Relaxed structures: amorphous Zn49Si30In11W10 oxide

A learned potential made each cell by melting and quenching, and DFT then relaxed it at 0 K.

A cell of the glass, with its volume free (In4O61Si12W4Zn19), relaxed in r2SCAN+rVV10:
100
Lattice="10.9441 0 0 0 10.9441 0 0 0 10.9441" pbc="T T T"
O 1.725 2.195 0.018
O 0.51 5.364 0.275
O 3.734 5.053 0.439
O 6.26 6.601 0.517
Zn 6.048 10.485 0.452
O 4.59 0.832 0.58
Zn 0.263 3.217 0.666
O 2.188 9.902 0.655
O 7.716 0.375 0.943
O 10.51 0.97 0.876
O 6.898 3.848 0.986
Zn 8.503 9.57 1.383
O 5.538 8.99 1.504
O 1.915 6.626 1.808
In 2.967 0.512 1.892
Si 0.473 5.792 1.908
Zn 2.431 8.453 1.886
W 6.24 7.413 2.065
O 10.178 9.704 2.259
Si 10.624 0.316 2.375
O 0.589 4.228 2.447
Si 6.715 4.14 2.542
O 10.205 6.552 2.541
O 7.861 8.12 2.484
O 3.006 2.386 2.65
Zn 7.661 1.242 2.687
O 1.146 0.315 3.026
O 5.152 4.016 3.044
O 7.048 5.687 3.074
O 4.787 7.103 3.214
O 3.258 9.692 3.214
O 9.631 1.121 3.39
O 7.564 3.027 3.386
Zn 9.961 8.171 3.459
Si 4.098 2.944 3.648
O 7.024 10.745 3.797
O 4.908 1.72 4.357
In 1.124 3.844 4.395
Zn 4.635 9.036 4.373
Zn 1.721 9.89 4.411
O 0.7 8.232 4.526
Zn 8.889 2.557 4.74
O 3.28 3.871 4.731
In 3.828 5.892 4.675
O 1.704 5.845 4.985
Zn 7.04 6.161 4.98
O 6.685 8.208 4.987
O 9.176 9.365 4.982
O 9.975 4.076 5.118
O 0.92 2.043 5.241
Zn 10.282 0.271 5.309
W 7.46 9.822 5.281
O 3.612 7.865 5.535
Si 0.857 7.085 5.652
O 5.222 10.384 5.696
Si 4.826 1.021 5.831
O 8.597 0.995 5.842
O 5.446 5.6 6.01
O 1.043 10.659 6.081
O 10.431 6.414 6.151
O 3.288 1.18 6.342
Si 1.656 1.218 6.427
Si 9.63 5.032 6.377
O 8.095 5.554 6.452
O 5.882 1.718 6.837
O 1.512 7.691 7.022
Si 3.12 7.837 7.089
O 7.303 10.048 7.115
Zn 7.751 1.088 7.572
Si 5.286 6.095 7.585
O 3.706 6.443 7.687
O 1.174 1.812 7.836
O 9.932 4.252 7.782
O 6.194 7.415 7.938
Zn 5.58 9.43 7.9
O 9.294 8.225 7.96
O 3.648 9.072 7.958
Zn 5.856 3.11 8.135
Zn 8.015 6.724 8.148
O 7.781 2.785 8.625
O 5.613 4.919 8.652
O 8.96 0.174 9.039
In 2.414 2.739 9.116
Si 8.943 3.891 9.052
O 2.139 4.799 9.166
W 9.674 9.451 9.179
O 4.48 2.35 9.301
O 2.946 0.315 9.422
O 0.492 9.723 9.417
O 5.628 10.746 9.433
O 8.247 5.307 9.471
Zn 2.621 9.323 9.661
Si 4.408 0.821 9.884
O 2.716 7.459 10.197
O 9.704 3.126 10.285
Zn 6.505 4.951 10.45
Zn 1.106 0.382 10.569
O 8.956 8.763 10.631
Zn 8.856 1.434 10.69
W 2.349 5.783 10.664

A cell of the glass, with its volume free (In4O59Si11W4Zn19), relaxed in r2SCAN+rVV10:
97
Lattice="10.7205 0 0 0 10.7205 0 0 0 10.7205" pbc="T T T"
O 5.845 0.682 -0.001
Si 9.678 0.212 0.11
O 8.705 3.292 0.1
Zn 2.562 6.142 0.153
O 10.586 9.593 0.206
O 5.624 3.944 0.304
W 6.614 9.812 0.301
O 7.901 8.321 0.396
O 8.184 0.029 0.73
O 2.441 9.55 0.682
O 4.408 6.283 0.994
O 1.085 7.025 0.993
O 10.341 1.379 1.059
O 3.754 1.617 1.348
Si 9.581 2.81 1.386
Zn 10.353 5.867 1.492
Zn 7.008 3.628 1.643
O 5.645 9.405 1.843
O 10.623 3.962 1.885
Zn 3.344 10.539 2.072
Zn 1.75 8.05 2.342
O 6.885 5.486 2.365
O 8.472 2.609 2.57
Si 4.226 2.233 2.797
Zn 4.94 6.046 2.779
O 5.814 2.53 2.872
O 3.339 3.57 3.098
O 7.605 7.995 3.069
O 9.422 6.234 3.289
Si 7.799 6.389 3.341
Si 6.253 8.851 3.301
O 2.818 9.215 3.371
Zn 10.385 0.509 3.808
O 3.823 1.007 3.821
O 0.921 1.824 3.803
Zn 0.315 3.695 3.754
O 5.187 7.758 3.777
Zn 7.285 1.91 4.016
O 9.492 9.691 4.089
O 1.191 7.573 4.207
O 6.545 10.147 4.231
Zn 10.043 7.913 4.319
Si 3.142 4.324 4.542
O 4.205 5.524 4.495
O 1.605 4.825 4.699
O 7.272 6.066 4.873
O 8.839 1.395 5.152
W 2.435 8.686 5.216
Zn 5.012 0.102 5.252
In 2.161 1.377 5.416
O 9.796 3.84 5.382
Zn 5.379 6.749 5.454
Zn 8.279 10.105 5.49
O 6.07 1.958 5.661
O 3.33 3.182 5.693
O 4.098 9.155 5.694
O 1.446 10.054 5.755
Si 9.662 2.39 6.162
In 8.744 5.468 6.154
O 9.36 7.704 6.241
Zn 1.276 5.643 6.441
O 2.371 7.324 6.477
O 0.397 1.758 6.564
O 3.829 0.971 6.662
O 5.242 4.276 6.814
W 4.919 2.527 6.94
O 7.378 10.25 7.134
O 5.465 7.214 7.261
O 8.88 2.596 7.563
O 10.375 5.902 7.637
Zn 6.543 8.694 7.734
Si 9.843 7.491 7.801
O 7.904 4.986 7.937
O 2.322 5.073 7.921
Zn 6.139 5.508 8.027
Zn 3.534 6.762 8.026
Zn 7.773 1.106 8.178
O 5.93 2.049 8.418
Zn 0.431 1.334 8.474
O 0.195 8.4 8.549
O 3.369 2.732 8.609
O 8.405 7.6 8.65
O 0.672 3.238 8.972
Si 2.209 3.885 9.005
O 1.721 10.591 8.984
In 9.456 4.209 9.098
O 4.593 5.556 9.209
O 9.488 0.66 9.288
O 2.595 7.745 9.479
O 5.938 9.054 9.574
W 1.453 9.122 9.922
Si 8.15 7.024 10.192
In 4.581 2.313 10.251
O 6.775 6.181 10.282
O 2.535 4.29 10.525
O 9.385 6.028 10.502
Si 5.333 5.509 10.623

A cell of the glass, with its volume free (In4O61Si12W4Zn19), relaxed in r2SCAN+rVV10:
100
Lattice="11.0139 0 0 0 11.0139 0 0 0 11.0139" pbc="T T T"
Si 3.868 9.497 0.023
O 3.128 11.009 0.029
Si 1.536 0.226 0.254
O 7.051 4.298 0.302
O 8.988 9.305 0.389
O 7.32 1.482 0.529
O 9.95 2.855 0.784
W 6.238 2.851 0.851
O 7.89 6.96 1.392
Si 8.088 8.607 1.482
O 3.664 8.885 1.511
O 0.961 7.796 1.596
O 6.607 9.191 1.551
O 10.63 5.494 1.658
O 1.325 0.116 1.903
O 1.064 2.75 2.277
O 2.243 5.623 2.387
O 4.871 6.143 2.422
Si 0.794 6.385 2.44
Zn 8.722 5.672 2.535
Zn 1.944 9.158 2.514
O 3.435 1.546 2.555
O 5.907 3.001 2.624
W 10.23 3.04 2.667
In 5.347 8.13 2.698
Si 1.886 1.455 2.778
O 8.465 3.758 2.754
O 8.729 8.773 3.077
O 9.828 1.424 3.23
Si 3.576 5.816 3.317
Zn 4.287 2.73 3.704
O 7.406 0.43 3.83
Zn 7.376 2.455 3.838
O 4.979 10.062 3.777
Zn 9.158 10.636 3.798
O 0.512 6.788 3.976
O 10.695 3.982 4.136
O 1.432 1.191 4.32
O 3.705 4.466 4.264
O 3.414 7.137 4.332
O 8.784 6.406 4.376
Si 8.172 7.913 4.448
O 2.01 9.633 4.354
Si 5.985 0.073 4.535
O 6.53 7.844 4.484
O 5.375 1.577 4.852
Zn 3.767 9.268 5.002
O 10.606 10.406 5.074
Si 1.14 10.803 5.075
In 10.563 5.666 5.406
O 7.566 2.909 5.724
O 8.502 8.822 5.718
Zn 2.924 4.003 5.973
O 6.094 10.574 6.099
In 2.702 6.938 6.303
O 3.377 2.22 6.437
Zn 6.219 8.588 6.36
O 1.483 5.18 6.519
O 1.748 10.995 6.581
O 10.114 3.908 6.736
O 4.095 8.549 6.723
Zn 9.599 10.018 6.725
O 9.262 0.962 6.951
In 5.374 1.389 7.009
W 8.813 2.682 6.972
O 4.137 5.515 7.014
O 7.08 5.555 7.098
O 10.157 6.824 7.142
Si 2.395 1.289 7.367
O 1.458 8.195 7.419
O 1.28 2.187 8.015
O 5.474 3.267 8.004
Zn 0.727 4.02 7.955
W 5.62 5.048 7.952
Zn 8.347 6.918 8.022
Si 0.039 7.767 8.136
O 6.969 8.255 8.077
Zn 2.997 9.397 8.129
O 3.542 0.44 8.249
O 10.176 9.155 8.361
O 8.085 3.041 8.539
O 6.391 0.644 8.742
Zn 6.496 9.699 9.058
O 0.389 6.982 9.528
O 5.605 5.808 9.55
Zn 7.894 1.422 9.673
O 10.917 3.844 9.689
O 8.716 6.169 9.71
O 9.799 1.176 9.796
Zn 4.666 0.882 9.915
O 3.082 8.589 9.932
Zn 9.944 10.177 10.056
Si 10.71 2.401 10.431
O 5.264 9.989 10.437
Zn 10.279 5.552 10.553
O 0.778 10.011 10.597
Zn 1.344 8.083 10.748
O 1.129 1.685 10.767
Zn 7.172 6.152 10.754
O 4.79 2.556 10.865

A cell of the glass, with its volume free (In4O61Si12W4Zn19), relaxed in r2SCAN+rVV10:
100
Lattice="10.8892 0 0 0 10.8892 0 0 0 10.8892" pbc="T T T"
O 5.36 0.71 0.034
O 5.894 4.015 0.021
O 1.284 4.948 0.004
O 6.091 8.899 0.122
O 7.081 6.455 0.184
Si 7.484 8.073 0.207
O 9.28 0.153 0.317
Zn 10.75 9.655 0.284
O 9.021 4.085 0.398
O 1.264 0.189 0.552
Zn 10.801 3.661 0.661
O 4.465 6.014 0.795
Zn 0.822 6.749 0.758
O 3.659 9.402 0.901
O 7.287 2.101 1.096
In 2.799 4.644 1.379
Zn 8.455 5.449 1.524
O 8.202 8.288 1.614
W 8.465 0.917 1.687
Zn 3.928 7.634 1.746
Zn 6.15 3.539 1.971
O 10.139 6.391 1.998
O 2.263 6.601 2.129
O 10.826 9.063 2.148
O 1.003 3.326 2.218
O 4.135 3.281 2.169
Zn 2.307 10.677 2.247
O 7.441 10.609 2.425
O 9.703 1.886 2.687
O 7.076 4.969 2.69
Zn 6.906 8.677 3.083
O 3.775 0.756 3.23
W 9.919 7.819 3.157
Si 0.304 2.33 3.293
O 5.098 7.944 3.307
O 1.134 0.975 3.527
Si 4.118 2.298 3.475
O 5.735 2.343 3.886
O 8.351 7.344 3.918
Zn 2.07 7.499 3.876
O 2.303 9.441 3.928
Zn 7.536 5.599 4.349
O 9.583 9.767 4.251
O 0.215 7.368 4.407
Zn 0.571 10.222 4.47
O 7.893 1.004 4.698
O 3.284 3.05 4.675
O 0.153 2.975 4.791
O 3.461 6.479 4.809
Si 4.847 7.375 4.831
O 7.062 9.374 4.883
Zn 3.746 10.465 4.938
Si 8.334 10.332 5.106
Si 6.41 1.547 5.159
O 6.03 6.419 5.356
Zn 3.818 4.692 5.459
O 5.437 0.397 5.745
Zn 1.814 2.124 5.678
Zn 9.611 3.61 5.837
O 8.381 4.973 5.894
O 4.592 8.655 5.866
O 0.232 0.087 6.287
O 6.627 2.664 6.305
O 2.72 0.53 6.468
O 8.356 10.416 6.754
In 6.35 9.646 6.908
O 4.683 4.988 7.094
In 6.926 5.689 7.25
O 9.088 2.36 7.261
Si 1.502 10.697 7.26
O 1.667 3.096 7.36
O 1.883 9.143 7.464
Zn 9.738 0.588 7.564
O 7.271 7.854 7.555
Zn 3.703 8.562 7.591
Si 7.506 2.526 7.675
O 10.021 8.344 7.75
O 0.819 5.479 8.226
O 3.083 6.916 8.278
Si 4.011 5.6 8.43
In 0.894 7.539 8.433
Si 8.691 7.729 8.391
O 7.302 3.937 8.457
O 8.747 6.125 8.575
O 5.063 9.521 8.639
O 0.863 0.417 8.705
O 7.03 1.353 8.671
W 1.381 3.906 8.917
O 5.406 6.055 9.2
O 3.237 4.474 9.27
O 10.623 3.282 9.397
Zn 8.976 4.46 9.44
O 3.16 10.877 9.64
O 8.457 8.446 9.868
Si 1.808 0.811 10.05
Zn 6.36 2.33 10.148
O 2.045 2.392 10.129
O 0.662 8.121 10.383
W 4.686 10.079 10.418
Si 5.71 5.597 10.743

A cell of the glass, with its volume free (In4O59Si11W4Zn19), relaxed in r2SCAN+rVV10:
97
Lattice="10.6251 0 0 0 10.6251 0 0 0 10.6251" pbc="T T T"
Zn 1.745 5.143 0.135
O 7.714 0.283 0.192
O 0.461 9.233 0.155
O 7.287 3.246 0.299
Si 7.412 6.674 0.282
O 5.821 6.477 0.381
O 3.118 9.44 0.458
O 4.331 1.13 0.569
Si 4.695 5.346 0.693
O 10.605 6.138 0.829
O 3.341 6.067 1.176
Si 1.642 9.484 1.237
O 1.915 3.713 1.469
In 0.698 2.114 1.671
O 5.088 4.131 1.737
O 8.081 6.23 1.706
W 7.877 0.601 1.936
O 1.653 0.313 1.971
O 9.316 1.621 2.128
Si 9.676 6.276 2.118
Zn 6.847 3.577 2.213
Zn 3.681 0.665 2.38
O 1.732 8.357 2.383
O 6.491 1.57 2.474
In 3.601 7.555 2.622
Zn 3.364 3.7 2.702
O 9.832 7.656 2.939
O 7.987 9.74 2.898
O 5.432 6.773 3.006
O 10.074 5.087 3.181
O 4.173 9.606 3.309
O 3.403 1.997 3.698
O 7.958 3.697 3.723
O 0.376 2.685 3.817
Zn 0.89 7.589 4.016
O 2.5 6.564 4.222
W 9.596 3.73 4.41
O 4.165 4.334 4.428
Si 5.915 6.988 4.503
In 8.57 8.334 4.465
O 6.203 8.645 4.704
Si 4.936 9.761 4.727
O 7.425 6.466 4.823
O 5.712 0.529 5.003
Zn 1.934 2.157 5.035
Zn 4.75 2.303 5.225
O 9.123 2.217 5.546
O 1.647 4.219 5.49
W 3.097 5.282 5.55
O 10.334 7.77 5.533
O 4.774 6.649 5.6
O 8.845 10.186 5.607
O 0.772 0.561 5.771
O 9.452 4.789 5.906
O 4.105 9.362 6.065
O 6.326 3.111 6.206
Zn 7.228 4.909 6.174
Zn 7.001 10.443 6.237
O 3.216 1.762 6.486
W 9.856 0.848 6.565
Zn 0.044 6.064 6.72
O 1.968 6.495 6.861
O 3.829 4.592 7.099
Zn 5.261 7.976 7.133
Zn 0.037 8.678 7.188
Zn 3.085 10.54 7.197
O 7.02 8.84 7.416
O 6.564 6.09 7.533
O 7.458 1.029 7.699
Si 6.616 2.457 7.679
O 10.461 2.208 7.77
O 1.852 8.874 7.946
Zn 3.26 2.887 8.102
O 9.965 10.287 8.057
Zn 7.99 7.139 8.157
O 9.874 7.152 8.199
Si 2.431 7.335 8.225
O 7.672 3.528 8.324
Zn 4.983 5.501 8.391
O 4.029 7.269 8.404
O 5.257 2.311 8.547
O 2.758 0.551 9.062
O 1.706 3.619 9.08
Si 0.327 2.801 9.214
In 7.094 9.874 9.198
O 5.069 9.936 9.306
Zn 0.872 10.502 9.342
O 1.716 6.663 9.498
Si 8.192 3.97 9.789
O 9.792 3.76 9.855
O 4.478 4.495 9.948
O 8.002 5.575 9.854
Zn 10.604 7.441 10.018
Si 3.867 10.584 10.127
O 7.808 8.059 10.183
O 0.378 1.562 10.265
Zn 5.308 2.685 10.492

A cell of the glass, with its volume free (In6O61Si12W3Zn19), relaxed in r2SCAN+rVV10:
101
Lattice="10.809 0 0 0 10.809 0 0 0 10.809" pbc="T T T"
O 6.701 4.497 0.019
Si 3.833 1.4 0.298
O 1.633 4.861 0.285
O 8.028 7.628 0.435
Si 6.49 8.386 0.39
O 4.341 10.69 0.353
O 1.346 10.579 0.615
O 5.36 7.294 0.764
Si 5.618 3.689 0.9
O 0.234 8.068 0.958
Zn 8.31 3.934 1.252
O 4.4 4.721 1.337
Zn 0.76 6.308 1.327
O 9.485 5.609 1.391
O 9.494 10.128 1.385
In 7.812 0.484 1.546
O 6.575 9.479 1.577
O 3.312 1.824 1.791
Si 8.462 6.792 1.836
O 9.041 2.203 1.945
O 0.851 2.632 1.881
In 2.567 3.859 2.129
Si 10.369 9.009 2.112
O 6.515 3.212 2.151
Zn 5.006 10.462 2.276
Zn 5.344 6.237 2.377
In 1.691 0.546 2.541
O 7.238 6.323 2.731
Si 10.364 2.437 2.839
O 9.297 7.883 2.797
O 1.242 5.429 2.986
O 6.488 0.677 3.19
O 0.562 9.554 3.248
O 3.371 10.475 3.391
O 10.084 3.772 3.723
O 0.093 1.235 3.784
Zn 6.458 2.493 4.018
O 3.488 3.742 3.992
O 4.478 6.243 4.168
W 0.093 5.303 4.444
Zn 8.541 7.779 4.667
O 6.026 4.211 4.845
Si 4.469 4.711 4.773
O 9.197 5.883 4.82
O 5.184 9.444 4.836
O 0.681 7.027 4.93
Si 3.625 9.951 4.904
Zn 10.457 10.518 4.88
O 8.067 1.891 5.181
O 2.758 8.609 5.205
O 8.681 9.616 5.165
In 6.913 10.711 5.153
Zn 5.054 7.592 5.411
Zn 7.502 5.167 5.568
O 7.004 7.166 5.745
O 5.542 1.329 5.825
O 0.859 4.405 5.769
Si 1.397 8.087 5.945
O 3.253 0.193 6.08
O 0.369 9.268 6.324
O 3.988 4.851 6.392
O 10.276 1.154 6.49
Si 8.695 1.64 6.641
Si 4.396 1.04 6.922
Zn 2.09 5.285 7.12
O 1.896 7.164 7.18
O 5.399 8.154 7.307
Zn 9.536 9.752 7.341
O 7.96 0.316 7.351
O 3.673 2.45 7.404
Zn 0.249 2.695 7.358
O 8.01 5.71 7.405
O 8.828 2.862 7.717
O 6.024 3.561 7.721
Si 4.479 3.853 7.676
W 6.962 7.349 7.744
O 4.937 0.202 8.211
O 8.375 8.388 8.21
O 1.11 4.105 8.323
O 2.257 10.125 8.718
In 7.477 4.324 8.888
O 3.82 4.661 8.938
Zn 6.732 0.075 8.971
O 6.257 6.321 9.053
Zn 1.684 7.641 9.099
O 0.206 1.706 9.211
O 10.752 6.928 9.301
O 10.408 9.916 9.285
Zn 4.226 9.488 9.376
Zn 9.142 1.912 9.641
W 1.068 0.149 9.715
Zn 2.407 3.546 9.728
O 3.374 7.807 9.746
O 6.292 9.027 9.722
In 10.707 4.983 9.82
O 2.612 1.662 10.043
Zn 4.493 6.303 10.028
Zn 9.649 8.286 10.13
O 9.118 3.808 10.164
O 7.68 1.007 10.343
O 4.985 2.505 10.77
